Relaxed structures from a DFT study of interstitial H near the interface of amorphous HfO2 on amorphous InGaZn4O7

They can include metastable forms and reference structures, such as a clean host or a free molecule. Learned potentials proposed many of the starting structures, and made any amorphous part.

A periodic cell (Ga11HHf40In11O157Zn44, charge -1), relaxed in r2SCAN:
264
Lattice="11 0 0 0 11 0 0 0 26.5684" pbc="T T T"
O 4.378 8.61 0.092
O 10.923 7.127 0.53
O 2.928 6.479 0.626
In 1.266 2.63 0.732
O 9.731 9.492 0.844
O 6.777 8.945 0.86
Zn 7.339 7.078 1.099
Zn 0.142 10.799 1.068
H 3.731 2.363 1.237
O 6.149 5.531 1.298
Zn 6.069 1.737 1.357
O 1.236 4.549 1.443
Zn 2.856 8.38 1.434
O 1.883 10.006 1.355
O 5.191 10.958 1.477
In 8.005 10.45 1.583
O 3.02 2.097 1.89
Zn 4.425 6.067 1.946
Zn 3.337 0.077 2.05
O 10.961 1.599 2.087
O 7.895 1.403 2.239
Zn 10.159 7.918 2.179
Zn 5.553 9.127 2.471
O 5.526 3.134 2.572
O 8.931 4.144 2.625
Zn 6.948 4.377 2.682
O 8.408 7.255 2.748
Ga 9.306 2.386 2.78
O 4.214 7.837 2.842
Zn 1.501 5.216 3.183
O 3.484 5.422 3.565
O 0.126 6.534 3.61
O 7.022 9.958 3.554
In 3.847 3.254 3.73
Zn 0.84 1.906 3.854
O 10.253 9.185 3.869
O 3.893 10.749 3.939
In 9.055 5.729 4.104
O 1.795 3.481 4.303
Zn 5.754 0.255 4.352
O 9.901 1.889 4.525
O 2.197 8.384 4.506
Zn 8.195 8.733 4.501
O 7.11 4.885 4.595
Ga 3.604 7.035 4.621
Ga 0.412 7.98 4.737
Zn 10.116 10.93 4.727
O 5.063 2.081 5.035
O 1.232 0.313 5.07
Ga 2.73 10.059 5.129
Zn 6.429 3.363 5.492
O 8.295 7.2 5.649
O 5.089 7.404 5.64
Zn 1.092 4.691 5.847
O 10.094 4.974 5.823
Zn 9.567 3.103 6.143
Zn 6.542 6.146 6.085
O 8.871 10.336 6.083
O 2.438 6.102 6.169
O 6.001 10.847 6.345
O 0.127 7.944 6.549
Ga 1.191 1.346 6.651
O 7.794 2.412 6.737
Zn 5.377 8.983 6.711
Zn 4.688 1.325 6.765
O 3.294 9.485 6.836
Ga 7.689 0.49 6.911
O 0.512 3.025 6.864
O 5.375 4.519 6.86
In 9.492 6.581 7.31
O 2.862 1.111 7.381
Zn 10.229 9.569 7.362
Zn 3.72 5.291 7.458
Zn 2.008 7.687 7.514
O 0.044 0.349 7.689
O 7.668 5.521 7.941
O 6.363 8.335 8.309
In 6.61 3.646 8.407
Ga 2.692 10.46 8.447
O 5.231 2.021 8.508
O 7.7 0.263 8.729
Zn 0.665 3.897 8.68
O 10.719 5.583 8.72
O 9.428 8.397 8.74
O 3.472 6.909 8.801
O 1.447 9.125 8.801
O 2.626 4.154 8.854
Zn 3.329 2.368 9.206
Ga 0.247 0.941 9.435
Zn 4.649 8.351 9.391
Zn 5.766 0.527 9.595
In 6.752 6.451 9.569
O 4.209 10.245 9.582
O 2.054 0.785 9.816
O 10.7 2.623 9.798
In 7.721 9.338 9.773
O 5.345 4.907 10.03
In 10.957 8.953 10.299
Zn 8.273 1.363 10.407
O 7.375 3.126 10.42
In 3.286 5.522 10.422
O 10.113 10.9 10.386
Ga 10.298 5.92 10.452
O 6.057 8.004 10.819
O 8.443 6.133 10.869
O 4.064 2.113 11.053
O 0.555 7.118 11.071
O 6.922 10.99 11.091
Zn 5.571 3.368 11.348
O 8.947 8.875 11.494
In 3.341 10.997 11.512
Zn 8.419 4.281 11.628
O 10.416 4.566 11.729
Zn 10.77 2.64 11.754
O 1.596 9.81 11.928
O 2.277 4.614 12.075
O 3.718 6.884 12.112
Zn 2.077 7.963 12.153
Zn 9.399 10.639 12.231
O 9.088 1.615 12.292
Zn 2.729 2.689 12.383
Zn 8.302 7.386 12.52
Ga 5.183 7.956 12.505
O 4.712 9.739 12.588
Zn 6.379 10.788 12.929
O 1.01 1.839 12.98
Zn 0.586 5.458 13.049
O 5.147 4.015 13.173
O 6.537 7.051 13.407
O 3.711 0.942 13.471
O 8.185 4.124 13.57
Zn 3.498 5.149 13.588
Zn 1.045 10.881 13.669
O 6.54 1.619 13.79
Ga 8.266 2.286 13.846
O 1.38 7.143 13.767
O 9.529 6.687 13.885
O 10.201 9.997 13.876
Zn 6.481 5.107 13.954
Zn 10.736 8.144 14.299
O 7.142 9.602 14.296
O 2.952 3.225 14.39
O 10.937 4.294 14.642
Zn 4.074 10.269 14.592
Hf 4.8 2.245 14.667
O 4.5 8.236 14.769
O 2.166 9.755 14.892
Hf 1.136 2.712 14.977
O 9.295 1.545 15.184
Hf 9.27 5.268 15.32
O 3.099 5.774 15.428
Hf 2.564 7.731 15.403
Hf 8.731 10.345 15.361
Hf 6.493 7.86 15.509
O 0.957 0.89 15.627
O 7.246 5.909 15.604
O 4.76 0.703 16.027
O 5.1 3.774 16.046
O 0.624 7.959 16.143
O 8.454 8.36 16.108
O 8.185 3.78 16.242
O 7.526 0.469 16.551
O 10.225 10.015 16.625
O 1.843 3.326 16.814
Hf 1.288 10.279 16.854
O 5.355 6.548 17.017
O 5.874 9.094 17.023
Hf 3.391 4.65 17.103
O 9.795 6.028 17.117
Hf 8.721 2.079 17.212
O 2.872 8.761 17.195
Hf 6.585 4.72 17.364
Hf 10.071 8.036 17.439
Hf 5.83 0.066 17.659
O 1.939 0.678 18.092
O 10.244 3.516 18.061
Hf 4.452 7.921 18.174
O 10.134 1.03 18.291
O 7.227 2.853 18.329
O 2.957 6.213 18.337
Hf 0.903 2.291 18.495
O 4.874 4.264 18.509
O 0.313 9.37 18.634
O 7.671 5.827 18.754
O 8.737 8.646 18.918
O 7.468 0.264 19.016
O 4.699 9.873 18.96
O 5.074 1.478 19.211
O 2.293 3.771 19.246
Hf 9.562 5.107 19.176
O 0.26 6.807 19.323
Hf 9.339 10.595 19.552
O 5.595 7.394 19.82
Hf 4.169 3.208 20.079
Hf 1.82 5.645 20.09
Hf 7.188 1.972 20.308
Hf 7.632 7.635 20.259
O 8.629 3.623 20.372
Hf 1.044 8.747 20.362
O 0.602 1.957 20.492
O 2.374 10.282 20.583
Hf 4.338 10.946 20.56
O 10.922 4.646 20.736
O 2.712 7.538 20.652
O 8.964 1.108 20.839
O 8.957 6.377 20.95
O 10.85 10.312 21.04
O 5.874 3.392 21.112
O 3.317 1.641 21.188
O 3.551 4.974 21.219
O 8.316 9.494 21.281
O 6.145 0.499 21.434
Hf 10.003 2.732 21.543
Hf 4.664 7.324 21.663
Hf 1.558 0.704 21.836
O 4.713 9.403 21.863
O 6.695 7.923 22.133
O 10.945 7.954 22.053
O 1.376 5.894 22.323
Hf 10.187 5.881 22.483
O 7.831 2.513 22.673
O 5.721 5.845 22.654
Hf 6.606 9.975 22.661
O 1.659 3.161 22.837
Hf 9.876 9.833 22.836
O 10.794 1.113 22.928
Hf 6.496 4.025 22.984
O 1.587 9.707 23.03
Hf 2.875 4.582 23.136
O 10.279 3.918 23.204
O 3.572 7.341 23.37
Hf 1.538 7.685 23.446
O 8.246 5.427 23.471
O 4.572 3.435 23.614
O 8.261 10.839 23.56
O 8.833 8.206 23.744
O 2.319 0.963 23.797
Hf 7.085 7.042 24.087
O 5.696 0.615 24.255
Hf 0.493 2.439 24.432
O 10.942 6.694 24.476
O 6.079 8.884 24.474
Hf 7.735 1.471 24.623
O 10.724 9.677 24.742
Hf 4.013 1.846 24.841
O 2.438 5.675 24.808
Zn 9.092 4.112 24.902
O 7.089 3.508 24.993
Hf 1.791 10.403 25.038
O 9.508 2.101 25.103
O 5.574 6.088 25.251
O 2.082 8.373 25.291
O 2.338 2.943 25.475
Hf 3.895 7.146 25.453
Hf 9.82 8.088 25.634
O 10.969 4.079 25.755
O 3.635 10.998 25.753
O 8.168 6.976 25.892
O 0.757 0.896 26.033
Hf 5.553 10.173 26.037
O 7.26 0.412 26.328
Zn 5.838 4.361 26.287
Hf 1.068 5.687 26.358
O 4.927 2.599 26.47

A periodic cell (Ga11HHf40In11O157Zn44, charge -1), relaxed in r2SCAN:
264
Lattice="11 0 0 0 11 0 0 0 26.5684" pbc="T T T"
O 4.383 8.588 0.049
O 10.902 7.076 0.515
O 2.933 6.441 0.635
H 4.245 0.5 0.728
O 9.689 9.47 0.827
In 1.453 2.48 0.854
O 6.65 9.039 0.991
Zn 0.124 10.768 1.049
Zn 7.297 7.136 1.088
O 6.136 5.572 1.259
O 4.899 0.198 1.399
Zn 5.962 1.918 1.422
Zn 2.906 8.347 1.427
O 1.84 9.916 1.447
O 1.265 4.452 1.457
In 8.004 10.502 1.589
O 10.798 1.564 1.987
Zn 4.379 5.93 1.979
Zn 10.123 7.903 2.165
O 7.738 1.452 2.269
O 2.566 1.822 2.514
O 5.304 3.332 2.53
Zn 3.107 10.952 2.457
O 8.842 4.144 2.644
Zn 6.867 4.421 2.693
O 8.357 7.276 2.736
Zn 5.646 8.908 2.733
Ga 9.246 2.382 2.755
O 4.205 7.75 2.852
Zn 1.401 5.178 3.207
O 3.389 5.406 3.602
O 0.064 6.546 3.594
O 7.018 9.987 3.579
Zn 0.9 1.881 3.727
In 3.686 3.215 3.77
O 10.23 9.199 3.876
In 8.991 5.75 4.106
O 4.025 10.494 4.079
Zn 5.795 0.281 4.419
O 1.649 3.552 4.42
O 9.915 1.894 4.486
O 2.17 8.364 4.541
O 7.046 4.912 4.602
Zn 8.242 8.822 4.598
Ga 3.551 6.995 4.653
Ga 0.378 7.977 4.736
Zn 10.163 10.96 4.724
O 5.023 2.068 5.01
O 1.266 0.294 5.082
Ga 2.72 10.002 5.241
Zn 6.366 3.381 5.486
O 5.058 7.415 5.634
O 8.256 7.225 5.659
O 10.032 4.992 5.833
Zn 1.028 4.72 5.909
Zn 9.553 3.097 6.099
Zn 6.504 6.162 6.104
O 8.874 10.357 6.069
O 2.402 6.116 6.225
O 6.001 10.852 6.391
O 0.093 7.945 6.55
Ga 1.176 1.372 6.633
O 7.766 2.425 6.713
Zn 5.362 8.98 6.728
Zn 4.674 1.333 6.772
Ga 7.694 0.51 6.921
O 0.454 3.024 6.911
O 5.335 4.513 6.871
O 3.288 9.442 6.925
In 9.456 6.59 7.317
O 2.845 1.1 7.374
Zn 10.228 9.575 7.374
Zn 3.687 5.284 7.487
Zn 1.978 7.68 7.554
O 0.04 0.352 7.679
O 7.627 5.539 7.944
O 6.34 8.342 8.328
In 6.597 3.652 8.404
O 5.212 2.03 8.513
Ga 2.66 10.469 8.48
O 7.705 0.281 8.736
Zn 0.627 3.9 8.707
O 10.697 5.599 8.725
O 9.403 8.408 8.745
O 3.454 6.915 8.836
O 1.407 9.133 8.818
O 2.593 4.156 8.876
Zn 3.31 2.373 9.211
Ga 0.221 0.95 9.424
Zn 4.627 8.364 9.414
Zn 5.753 0.539 9.601
In 6.725 6.459 9.587
O 4.188 10.26 9.606
O 2.028 0.804 9.821
O 10.652 2.62 9.81
In 7.703 9.35 9.779
O 5.324 4.91 10.037
In 10.928 8.957 10.317
Zn 8.273 1.378 10.404
O 7.361 3.135 10.419
In 3.272 5.525 10.44
O 10.099 10.906 10.391
Ga 10.279 5.93 10.458
O 6.039 8.014 10.838
O 8.424 6.14 10.876
O 6.911 0.002 11.09
O 4.05 2.119 11.057
O 0.534 7.125 11.089
Zn 5.561 3.37 11.349
In 3.328 0.009 11.525
O 8.93 8.884 11.502
Zn 8.407 4.284 11.629
O 10.403 4.571 11.729
Zn 10.756 2.643 11.762
O 1.587 9.818 11.934
O 2.261 4.621 12.085
O 3.706 6.89 12.128
Zn 2.066 7.972 12.159
Zn 9.383 10.65 12.235
O 9.074 1.621 12.299
Zn 2.718 2.699 12.387
Zn 8.288 7.393 12.525
Ga 5.167 7.966 12.528
O 4.702 9.752 12.601
Zn 6.374 10.796 12.928
O 1.002 1.846 12.98
Zn 0.572 5.47 13.048
O 5.136 4.02 13.173
O 6.527 7.052 13.414
O 3.696 0.955 13.475
O 8.178 4.13 13.572
Zn 3.489 5.16 13.591
Zn 1.038 10.885 13.671
O 6.532 1.626 13.79
O 1.373 7.151 13.775
Ga 8.258 2.294 13.854
O 9.525 6.691 13.882
O 10.195 10.003 13.875
Zn 6.472 5.109 13.956
Zn 10.728 8.15 14.298
O 7.139 9.605 14.288
O 2.942 3.236 14.395
O 10.932 4.3 14.639
Zn 4.069 10.278 14.596
Hf 4.792 2.255 14.663
O 4.495 8.237 14.763
O 2.165 9.76 14.894
Hf 1.126 2.716 14.973
O 9.301 1.554 15.184
Hf 9.267 5.272 15.318
O 3.096 5.782 15.429
Hf 2.56 7.738 15.407
Hf 8.724 10.35 15.354
Hf 6.491 7.861 15.508
O 0.953 0.891 15.62
O 7.247 5.91 15.603
O 4.751 0.71 16.024
O 5.099 3.782 16.041
O 0.619 7.978 16.145
O 8.451 8.364 16.1
O 8.187 3.781 16.24
O 7.514 0.486 16.527
O 10.211 10.028 16.628
O 1.834 3.328 16.81
Hf 1.28 10.289 16.851
O 5.364 6.565 17.012
O 5.869 9.108 17.01
Hf 3.388 4.647 17.095
O 9.796 6.034 17.114
Hf 8.721 2.078 17.213
O 2.867 8.774 17.199
Hf 6.589 4.73 17.361
Hf 10.066 8.043 17.436
Hf 5.83 0.077 17.647
O 1.939 0.688 18.086
O 10.247 3.523 18.058
Hf 4.451 7.931 18.167
O 10.147 1.044 18.29
O 7.235 2.875 18.33
O 2.959 6.221 18.315
Hf 0.908 2.302 18.495
O 4.879 4.277 18.498
O 0.295 9.389 18.637
O 7.674 5.837 18.752
O 8.725 8.658 18.903
O 7.493 0.293 18.985
O 4.715 9.878 18.957
O 5.073 1.487 19.191
O 2.305 3.782 19.229
Hf 9.567 5.111 19.171
O 0.272 6.825 19.31
Hf 9.353 10.598 19.542
O 5.602 7.403 19.808
Hf 4.181 3.22 20.068
Hf 1.833 5.658 20.068
Hf 7.638 7.641 20.247
Hf 7.206 1.986 20.294
O 8.639 3.635 20.379
Hf 1.053 8.755 20.351
O 0.627 1.981 20.504
Hf 4.339 10.959 20.545
O 2.733 7.557 20.621
O 2.382 10.295 20.556
O 10.938 4.653 20.718
O 8.977 1.111 20.832
O 8.971 6.39 20.936
O 10.869 10.33 21.036
O 5.888 3.395 21.101
O 3.326 1.656 21.182
O 3.571 4.997 21.179
O 8.337 9.511 21.267
O 6.156 0.506 21.395
Hf 10.012 2.727 21.548
Hf 4.674 7.353 21.645
Hf 1.573 0.702 21.827
O 4.703 9.424 21.875
O 10.956 7.967 22.032
O 6.7 7.965 22.116
O 1.389 5.908 22.297
Hf 10.207 5.878 22.464
O 5.764 5.862 22.591
Hf 6.617 10.02 22.645
O 7.841 2.505 22.666
Hf 9.883 9.842 22.821
O 10.833 1.129 22.934
O 1.729 3.213 22.948
Hf 6.538 4.044 22.96
O 1.627 9.7 23
Hf 2.932 4.657 23.117
O 10.294 3.917 23.185
O 3.561 7.234 23.349
O 8.274 5.453 23.448
Hf 1.531 7.685 23.433
O 4.615 3.476 23.607
O 8.28 10.853 23.552
O 8.851 8.216 23.722
O 2.361 0.956 23.775
Hf 7.106 7.053 24.037
O 5.723 0.581 24.194
O 10.946 6.695 24.443
O 6.098 8.888 24.448
Hf 0.532 2.431 24.485
Hf 7.74 1.476 24.638
O 10.767 9.655 24.718
Hf 4.058 1.873 24.802
O 2.429 5.623 24.843
Zn 9.133 4.095 24.882
O 7.176 3.55 24.965
Hf 1.83 10.394 24.996
O 9.532 2.055 25.096
O 5.588 6.088 25.188
O 2.125 8.37 25.262
Hf 3.88 7.09 25.458
O 2.39 2.861 25.587
Hf 9.837 8.08 25.614
O 3.682 0.006 25.738
O 10.972 4.073 25.717
O 8.117 7.087 25.891
O 0.807 0.841 26.035
Hf 5.591 10.102 25.978
Zn 5.902 4.396 26.244
O 7.262 0.338 26.305
O 5.106 2.582 26.335
Hf 1.067 5.614 26.399

A periodic cell (Ga11HHf40In11O157Zn44, charge +1), relaxed in HSE06:
264
Lattice="11 0 0 0 11 0 0 0 26.5684" pbc="T T T"
O 4.385 8.646 0.111
H 4.293 2.929 0.512
O 10.947 7.108 0.554
O 2.953 6.499 0.668
In 1.362 2.527 0.85
O 6.772 8.985 0.884
O 9.717 9.478 0.881
Zn 7.36 7.126 1.121
Zn 0.146 10.778 1.057
O 6.179 5.571 1.34
O 1.874 9.989 1.425
Zn 6.083 1.704 1.457
O 1.299 4.49 1.477
Zn 2.867 8.39 1.453
O 5.141 10.99 1.494
In 8.01 10.468 1.594
O 10.854 1.563 2.047
Zn 4.43 6.066 1.983
Zn 3.308 0.103 2.147
Zn 10.187 7.901 2.198
O 7.862 1.369 2.389
O 2.624 1.911 2.431
O 5.391 3.193 2.475
Zn 5.522 9.165 2.479
O 8.88 4.103 2.701
Zn 6.893 4.357 2.718
Ga 9.317 2.356 2.826
O 8.441 7.242 2.789
O 4.222 7.831 2.881
Zn 1.498 5.179 3.224
O 3.491 5.42 3.614
O 7.035 9.927 3.566
Zn 1.02 1.855 3.732
In 3.768 3.213 3.715
O 0.126 6.506 3.665
O 10.27 9.175 3.922
O 3.973 10.62 4.003
In 9.042 5.697 4.133
Zn 5.786 0.215 4.399
O 1.762 3.537 4.44
Zn 8.222 8.673 4.441
O 10.001 1.889 4.539
O 7.077 4.883 4.617
Ga 3.622 7.048 4.626
O 2.195 8.36 4.59
Zn 10.163 10.943 4.748
Ga 0.409 7.953 4.781
O 5.049 2.101 5.016
O 1.288 0.315 5.1
Ga 2.747 10.039 5.173
Zn 6.395 3.377 5.536
O 8.288 7.185 5.672
O 5.065 7.406 5.701
Zn 1.067 4.692 5.916
O 10.059 4.967 5.862
Zn 9.591 3.073 6.133
Zn 6.529 6.157 6.094
O 8.901 10.414 6.114
O 2.406 6.103 6.257
O 6.019 10.872 6.381
O 0.092 7.936 6.581
Ga 1.202 1.361 6.655
O 7.791 2.432 6.748
Zn 4.686 1.34 6.759
Zn 5.37 8.998 6.764
Ga 7.698 0.52 6.948
O 0.493 3.011 6.937
O 5.373 4.529 6.906
O 3.311 9.514 6.884
In 9.472 6.575 7.331
O 2.871 1.139 7.398
Zn 10.2 9.575 7.372
Zn 3.719 5.317 7.504
Zn 2.002 7.676 7.557
O 0.114 0.316 7.71
O 7.643 5.541 8
O 6.352 8.359 8.367
O 5.252 2.043 8.501
In 6.584 3.685 8.451
Ga 2.681 10.474 8.472
Zn 0.658 3.904 8.737
O 10.686 5.583 8.741
O 9.4 8.402 8.75
O 7.707 0.276 8.755
O 1.467 9.111 8.834
O 2.625 4.167 8.909
O 3.497 6.91 8.858
Zn 3.334 2.372 9.216
Ga 0.26 0.934 9.447
Zn 4.643 8.367 9.476
Zn 5.752 0.55 9.611
In 6.755 6.48 9.62
O 4.204 10.264 9.602
O 2.062 0.79 9.826
O 10.709 2.603 9.824
In 7.714 9.361 9.803
O 5.364 4.921 10.042
In 10.942 8.953 10.284
Zn 8.262 1.371 10.438
O 7.373 3.141 10.417
O 10.132 10.884 10.386
In 3.315 5.528 10.462
Ga 10.284 5.939 10.471
O 8.438 6.134 10.888
O 6.074 8.007 10.864
O 4.082 2.105 11.048
O 0.525 7.147 11.07
O 6.912 10.998 11.092
Zn 5.574 3.367 11.375
In 3.339 0.001 11.534
O 8.937 8.881 11.488
Zn 8.434 4.287 11.644
O 10.432 4.574 11.722
Zn 10.776 2.643 11.78
O 1.605 9.837 11.941
O 2.316 4.62 12.091
O 3.709 6.945 12.053
Zn 2.054 7.983 12.165
Zn 9.432 10.633 12.237
O 9.089 1.615 12.293
Zn 2.757 2.687 12.413
Zn 8.3 7.405 12.55
Ga 5.168 7.967 12.566
O 4.712 9.754 12.592
Zn 6.373 10.797 12.939
O 1.028 1.859 12.992
Zn 0.565 5.464 13.081
O 5.149 4.026 13.18
O 6.536 7.046 13.425
O 3.728 0.96 13.461
O 8.186 4.117 13.571
Zn 3.488 5.117 13.639
Zn 1.047 10.887 13.699
O 6.544 1.627 13.786
O 1.39 7.142 13.774
Ga 8.269 2.286 13.854
O 9.542 6.679 13.894
O 10.201 9.995 13.883
Zn 6.494 5.103 13.981
Zn 10.741 8.142 14.325
O 7.157 9.604 14.292
O 2.963 3.216 14.424
Zn 4.07 10.277 14.608
Hf 4.814 2.245 14.685
O 10.935 4.289 14.654
O 4.505 8.22 14.734
O 2.177 9.752 14.909
Hf 1.141 2.713 14.998
O 9.285 1.541 15.187
Hf 9.278 5.277 15.355
O 3.099 5.776 15.449
Hf 2.566 7.733 15.418
Hf 8.732 10.347 15.374
Hf 6.498 7.86 15.521
O 0.961 0.886 15.622
O 7.262 5.912 15.622
O 4.77 0.702 16.026
O 5.115 3.785 16.048
O 8.459 8.365 16.115
O 0.629 7.964 16.154
O 8.194 3.788 16.254
O 7.535 0.468 16.57
O 10.233 10.019 16.625
O 1.833 3.328 16.832
Hf 1.292 10.285 16.868
O 5.372 6.558 17.026
O 5.861 9.1 17.014
Hf 3.392 4.641 17.12
O 9.808 6.039 17.148
Hf 8.731 2.082 17.218
O 2.883 8.76 17.201
Hf 6.587 4.72 17.375
Hf 10.071 8.053 17.447
Hf 5.839 0.063 17.669
O 1.924 0.695 18.098
O 10.246 3.513 18.065
Hf 4.461 7.924 18.183
O 10.127 1.04 18.318
O 7.234 2.846 18.33
O 2.971 6.21 18.335
Hf 0.902 2.305 18.52
O 4.879 4.245 18.51
O 0.303 9.389 18.641
O 7.674 5.825 18.776
O 8.745 8.647 18.934
O 7.469 0.252 19.032
O 4.723 9.87 18.975
O 5.085 1.474 19.235
Hf 9.552 5.084 19.199
O 2.311 3.771 19.253
O 0.313 6.85 19.371
Hf 9.344 10.596 19.569
O 5.612 7.399 19.831
Hf 4.178 3.21 20.096
Hf 1.854 5.658 20.091
Hf 7.186 1.96 20.299
Hf 7.648 7.618 20.258
O 8.631 3.608 20.381
Hf 1.044 8.727 20.354
O 0.61 1.981 20.531
O 2.741 7.555 20.642
O 2.388 10.267 20.577
Hf 4.348 10.942 20.571
O 10.933 4.651 20.738
O 8.955 1.096 20.863
O 8.981 6.368 20.947
O 5.891 3.38 21.131
O 10.864 10.313 21.054
O 3.316 1.632 21.201
O 3.592 5.007 21.186
O 8.337 9.492 21.307
O 6.148 0.499 21.456
Hf 9.985 2.711 21.577
Hf 4.681 7.35 21.662
Hf 1.55 0.671 21.807
O 4.728 9.407 21.895
O 6.714 7.922 22.135
O 10.946 7.965 22.07
O 1.401 5.922 22.321
Hf 10.234 5.865 22.461
O 7.879 2.526 22.713
O 5.72 5.855 22.679
Hf 6.648 9.97 22.653
Hf 9.888 9.829 22.855
O 10.843 1.152 22.951
Hf 6.546 4.046 22.975
O 1.59 9.717 23.033
O 1.819 3.284 23.061
O 10.331 3.919 23.201
Hf 3.014 4.737 23.153
O 3.55 7.243 23.364
O 8.268 5.446 23.468
Hf 1.526 7.7 23.453
O 8.274 10.845 23.593
O 4.637 3.482 23.65
O 2.34 0.963 23.767
O 8.839 8.233 23.778
Hf 7.109 7.07 24.092
O 5.71 0.697 24.314
Hf 0.55 2.467 24.487
O 10.969 6.7 24.484
O 6.098 8.93 24.476
Hf 7.771 1.494 24.642
Hf 3.962 1.832 24.7
O 10.757 9.65 24.757
Zn 9.145 4.122 24.887
O 2.485 5.651 24.899
O 7.137 3.539 25.006
Hf 1.806 10.407 25.029
O 9.54 2.12 25.115
O 5.597 6.168 25.268
O 2.128 8.394 25.278
Hf 3.888 7.175 25.485
Hf 9.847 8.067 25.647
O 3.648 0.026 25.722
O 2.426 2.831 25.659
O 0.019 4.08 25.763
O 8.184 6.978 25.913
O 0.776 0.871 26.035
Hf 5.552 10.211 26.049
Zn 6.016 4.511 26.259
O 7.235 0.496 26.4
O 4.984 2.722 26.443
Hf 1.099 5.646 26.413
